Relaxed structures from a DFT study of CH3CH2CH2C adsorbed on Mo(110)

They can include metastable forms and reference structures, such as a clean host or a free molecule. Learned potentials proposed many of the starting structures, and made any amorphous part.

A slab (C4H7Mo64), relaxed in rev-vdW-DF2 with the first 32 atoms held:
75
Lattice="10.9074 0 0 -3.6358 10.2836 0 0 0 25" pbc="T T F"
Mo 0 0 6
Mo 2.727 0 6
Mo 5.454 0 6
Mo 8.181 0 6
Mo -0.909 2.571 6
Mo 1.818 2.571 6
Mo 4.545 2.571 6
Mo 7.272 2.571 6
Mo -1.818 5.142 6
Mo 0.909 5.142 6
Mo 3.636 5.142 6
Mo 6.363 5.142 6
Mo -2.727 7.713 6
Mo 0 7.713 6
Mo 2.727 7.713 6
Mo 5.454 7.713 6
Mo 0.909 1.285 8.226
Mo 3.636 1.285 8.226
Mo 6.363 1.285 8.226
Mo 9.089 1.285 8.226
Mo 0 3.856 8.226
Mo 2.727 3.856 8.226
Mo 5.454 3.856 8.226
Mo 8.181 3.856 8.226
Mo -0.909 6.427 8.226
Mo 1.818 6.427 8.226
Mo 4.545 6.427 8.226
Mo 7.272 6.427 8.226
Mo -1.818 8.998 8.226
Mo 0.909 8.998 8.226
Mo 3.636 8.998 8.226
Mo 6.363 8.998 8.226
Mo 8.204 0.032 10.422
Mo 0.889 5.113 10.431
Mo 2.726 7.712 10.448
Mo -0.908 2.572 10.461
Mo 1.822 2.56 10.463
Mo 4.544 2.571 10.461
Mo 7.266 2.58 10.463
Mo 3.624 5.145 10.476
Mo 9.078 5.143 10.463
Mo 6.347 5.152 10.475
Mo -2.727 7.713 10.462
Mo 0.007 7.703 10.477
Mo 5.448 7.723 10.476
Mo -3.625 10.282 10.462
Mo -0.895 10.273 10.474
Mo 1.83 10.281 10.475
Mo 0.909 1.284 12.601
Mo 3.649 1.265 12.598
Mo 6.35 1.298 12.601
Mo 9.083 1.276 12.585
Mo 2.741 3.835 12.601
Mo 0.003 3.862 12.589
Mo 5.437 3.875 12.601
Mo 8.18 3.856 12.602
Mo -0.934 6.432 12.603
Mo 1.772 6.362 12.633
Mo 7.246 6.433 12.601
Mo -1.797 8.988 12.599
Mo 6.38 8.989 12.603
Mo 3.678 9.053 12.629
Mo 4.485 6.464 12.659
Mo 0.961 8.955 12.662
C 2.748 7.703 13.892
C 2.617 7.622 15.404
H 0.894 8.925 15.432
H 2.096 6.686 15.689
H 2.42 9.736 15.805
H 3.622 7.562 15.864
C 1.849 8.811 15.992
C 1.549 8.652 17.479
H 0.935 7.757 17.665
H 1.004 9.522 17.87
H 2.479 8.547 18.059

A slab (C4H7Mo64), relaxed in rev-vdW-DF2 with the first 32 atoms held:
75
Lattice="10.9074 0 0 -3.6358 10.2836 0 0 0 25" pbc="T T F"
Mo 0 0 6
Mo 2.727 0 6
Mo 5.454 0 6
Mo 8.181 0 6
Mo -0.909 2.571 6
Mo 1.818 2.571 6
Mo 4.545 2.571 6
Mo 7.272 2.571 6
Mo -1.818 5.142 6
Mo 0.909 5.142 6
Mo 3.636 5.142 6
Mo 6.363 5.142 6
Mo -2.727 7.713 6
Mo 0 7.713 6
Mo 2.727 7.713 6
Mo 5.454 7.713 6
Mo 0.909 1.285 8.226
Mo 3.636 1.285 8.226
Mo 6.363 1.285 8.226
Mo 9.089 1.285 8.226
Mo 0 3.856 8.226
Mo 2.727 3.856 8.226
Mo 5.454 3.856 8.226
Mo 8.181 3.856 8.226
Mo -0.909 6.427 8.226
Mo 1.818 6.427 8.226
Mo 4.545 6.427 8.226
Mo 7.272 6.427 8.226
Mo -1.818 8.998 8.226
Mo 0.909 8.998 8.226
Mo 3.636 8.998 8.226
Mo 6.363 8.998 8.226
Mo -0.886 2.605 10.421
Mo 2.705 7.683 10.43
Mo 4.548 10.28 10.45
Mo 2.728 -0.001 10.462
Mo 10.898 0.011 10.479
Mo 1.827 2.568 10.464
Mo 4.559 2.56 10.474
Mo 7.285 2.568 10.475
Mo 0.909 5.143 10.46
Mo 3.642 5.133 10.465
Mo 6.364 5.141 10.463
Mo -1.822 5.151 10.46
Mo -0.011 7.713 10.46
Mo 5.44 7.718 10.478
Mo 8.163 7.725 10.475
Mo 1.826 10.273 10.475
Mo 0.929 1.286 12.599
Mo 3.66 1.277 12.6
Mo 9.134 1.358 12.628
Mo 5.468 3.834 12.601
Mo -0.006 3.851 12.587
Mo 2.729 3.856 12.604
Mo 8.167 3.87 12.604
Mo -0.91 6.428 12.602
Mo 1.82 6.432 12.59
Mo 4.554 6.403 12.602
Mo 7.257 6.436 12.586
Mo 3.582 8.925 12.632
Mo -1.831 9.006 12.587
Mo 0.886 9.005 12.603
Mo 6.424 1.239 12.655
Mo 6.284 9.053 12.695
C 8.156 0.025 13.888
H 6.952 9.007 14.871
C 4.383 10.269 15.404
H 7.406 0.85 15.724
H 3.817 9.367 15.712
H 9.92 0.913 15.871
C 6.563 9.052 15.923
H 6.001 8.123 16.105
C 9.354 0.01 16.162
H 7.474 9.042 16.54
H 9.141 0.098 17.241

A slab (C4H7Mo64), relaxed in rev-vdW-DF2 with the first 32 atoms held:
75
Lattice="10.9074 0 0 -3.6358 10.2836 0 0 0 25" pbc="T T F"
Mo 0 0 6
Mo 2.727 0 6
Mo 5.454 0 6
Mo 8.181 0 6
Mo -0.909 2.571 6
Mo 1.818 2.571 6
Mo 4.545 2.571 6
Mo 7.272 2.571 6
Mo -1.818 5.142 6
Mo 0.909 5.142 6
Mo 3.636 5.142 6
Mo 6.363 5.142 6
Mo -2.727 7.713 6
Mo 0 7.713 6
Mo 2.727 7.713 6
Mo 5.454 7.713 6
Mo 0.909 1.285 8.226
Mo 3.636 1.285 8.226
Mo 6.363 1.285 8.226
Mo 9.089 1.285 8.226
Mo 0 3.856 8.226
Mo 2.727 3.856 8.226
Mo 5.454 3.856 8.226
Mo 8.181 3.856 8.226
Mo -0.909 6.427 8.226
Mo 1.818 6.427 8.226
Mo 4.545 6.427 8.226
Mo 7.272 6.427 8.226
Mo -1.818 8.998 8.226
Mo 0.909 8.998 8.226
Mo 3.636 8.998 8.226
Mo 6.363 8.998 8.226
Mo 2.744 0.024 10.447
Mo 6.337 5.105 10.416
Mo 8.179 7.711 10.442
Mo 5.466 -0.001 10.466
Mo -0.908 2.57 10.46
Mo 1.814 2.582 10.465
Mo 4.54 2.564 10.466
Mo 7.279 2.564 10.462
Mo 3.626 5.145 10.462
Mo 9.077 5.143 10.477
Mo 0.894 5.154 10.47
Mo -0.015 7.726 10.477
Mo 2.726 7.713 10.459
Mo 5.458 7.701 10.477
Mo -3.619 10.274 10.478
Mo 4.561 10.274 10.47
Mo 0.899 1.333 12.597
Mo 3.654 1.308 12.599
Mo 6.373 1.285 12.602
Mo 9.11 1.267 12.602
Mo 8.187 3.846 12.6
Mo -0.011 3.875 12.604
Mo 2.723 3.864 12.601
Mo 5.46 3.862 12.59
Mo 1.794 6.441 12.599
Mo 4.53 6.429 12.597
Mo 7.231 6.369 12.645
Mo -0.942 6.455 12.638
Mo 0.961 9.007 12.594
Mo 3.657 8.995 12.607
Mo 6.4 8.973 12.639
Mo -1.752 9.096 12.681
C 8.113 7.729 13.854
H -1.552 9.232 14.815
C -2.222 8.325 15.1
H -0.676 6.822 15.225
H -2.999 8.8 15.726
C -1.339 7.38 15.922
H -1.99 6.623 16.392
H 0.203 8.812 16.469
C -0.488 8.105 16.957
H 0.115 7.397 17.542
H -1.115 8.677 17.658

A slab (C4H7Mo64), relaxed in rev-vdW-DF2 with the first 32 atoms held:
75
Lattice="10.9074 0 0 -3.6358 10.2836 0 0 0 25" pbc="T T F"
Mo 0 0 6
Mo 2.727 0 6
Mo 5.454 0 6
Mo 8.181 0 6
Mo -0.909 2.571 6
Mo 1.818 2.571 6
Mo 4.545 2.571 6
Mo 7.272 2.571 6
Mo -1.818 5.142 6
Mo 0.909 5.142 6
Mo 3.636 5.142 6
Mo 6.363 5.142 6
Mo -2.727 7.713 6
Mo 0 7.713 6
Mo 2.727 7.713 6
Mo 5.454 7.713 6
Mo 0.909 1.285 8.226
Mo 3.636 1.285 8.226
Mo 6.363 1.285 8.226
Mo 9.089 1.285 8.226
Mo 0 3.856 8.226
Mo 2.727 3.856 8.226
Mo 5.454 3.856 8.226
Mo 8.181 3.856 8.226
Mo -0.909 6.427 8.226
Mo 1.818 6.427 8.226
Mo 4.545 6.427 8.226
Mo 7.272 6.427 8.226
Mo -1.818 8.998 8.226
Mo 0.909 8.998 8.226
Mo 3.636 8.998 8.226
Mo 6.363 8.998 8.226
Mo 1.798 2.544 10.432
Mo 5.477 7.745 10.421
Mo 0.001 0 10.463
Mo 5.453 0 10.46
Mo 8.174 0.01 10.463
Mo 4.533 2.574 10.476
Mo 7.256 2.582 10.474
Mo 9.986 2.571 10.464
Mo -1.818 5.142 10.461
Mo 0.916 5.132 10.476
Mo 3.636 5.144 10.45
Mo 6.357 5.153 10.476
Mo -2.715 7.71 10.461
Mo 0.015 7.702 10.474
Mo 2.739 7.711 10.476
Mo -0.904 10.273 10.463
Mo 0.91 1.289 12.591
Mo 3.65 1.262 12.601
Mo 6.344 1.307 12.602
Mo 9.087 1.286 12.601
Mo 2.677 3.788 12.634
Mo -0.028 3.86 12.603
Mo 8.156 3.862 12.602
Mo -0.885 6.417 12.6
Mo 7.289 6.42 12.601
Mo 4.589 6.482 12.64
Mo -1.816 8.997 12.602
Mo 0.92 8.976 12.601
Mo 3.619 9.015 12.598
Mo 6.361 8.991 12.58
Mo 5.396 3.89 12.656
Mo 1.868 6.383 12.656
C 3.657 5.132 13.892
H 4.28 7.672 15.21
C 3.523 4.966 15.399
H 2.882 4.09 15.618
H 2.028 6.522 15.552
H 4.515 4.729 15.832
C 2.938 6.202 16.102
C 3.918 7.361 16.21
H 3.456 8.243 16.676
H 4.804 7.08 16.801
H 2.595 5.907 17.108

A slab (C4H7Mo64), relaxed in rev-vdW-DF2 with the first 32 atoms held:
75
Lattice="10.9074 0 0 -3.6358 10.2836 0 0 0 25" pbc="T T F"
Mo 0 0 6
Mo 2.727 0 6
Mo 5.454 0 6
Mo 8.181 0 6
Mo -0.909 2.571 6
Mo 1.818 2.571 6
Mo 4.545 2.571 6
Mo 7.272 2.571 6
Mo -1.818 5.142 6
Mo 0.909 5.142 6
Mo 3.636 5.142 6
Mo 6.363 5.142 6
Mo -2.727 7.713 6
Mo 0 7.713 6
Mo 2.727 7.713 6
Mo 5.454 7.713 6
Mo 0.909 1.285 8.226
Mo 3.636 1.285 8.226
Mo 6.363 1.285 8.226
Mo 9.089 1.285 8.226
Mo 0 3.856 8.226
Mo 2.727 3.856 8.226
Mo 5.454 3.856 8.226
Mo 8.181 3.856 8.226
Mo -0.909 6.427 8.226
Mo 1.818 6.427 8.226
Mo 4.545 6.427 8.226
Mo 7.272 6.427 8.226
Mo -1.818 8.998 8.226
Mo 0.909 8.998 8.226
Mo 3.636 8.998 8.226
Mo 6.363 8.998 8.226
Mo 1.798 2.542 10.431
Mo 3.636 5.141 10.448
Mo 5.476 7.745 10.422
Mo 0.001 0.001 10.461
Mo 5.454 0 10.462
Mo 8.175 0.01 10.462
Mo 4.533 2.575 10.478
Mo 7.257 2.581 10.473
Mo 9.987 2.571 10.463
Mo -1.818 5.141 10.461
Mo 0.916 5.132 10.476
Mo 6.356 5.152 10.475
Mo -2.717 7.71 10.463
Mo 0.015 7.702 10.475
Mo 2.738 7.711 10.476
Mo -0.904 10.274 10.463
Mo 0.913 1.29 12.589
Mo 3.648 1.263 12.603
Mo 6.347 1.302 12.599
Mo 9.089 1.285 12.601
Mo 2.68 3.792 12.633
Mo -0.024 3.863 12.601
Mo 8.157 3.862 12.597
Mo -0.885 6.418 12.601
Mo 7.288 6.42 12.601
Mo 4.583 6.486 12.629
Mo -1.818 8.997 12.602
Mo 0.923 8.976 12.601
Mo 3.621 9.011 12.603
Mo 6.356 8.989 12.585
Mo 5.396 3.891 12.662
Mo 1.873 6.383 12.66
C 3.623 5.158 13.892
H 5.393 3.805 15.413
C 3.597 5.006 15.403
H 2.885 4.207 15.691
H 5.663 5.511 15.792
H 3.216 5.935 15.868
C 4.977 4.668 15.98
C 4.937 4.323 17.465
H 4.292 3.451 17.652
H 5.941 4.089 17.847
H 4.541 5.165 18.053
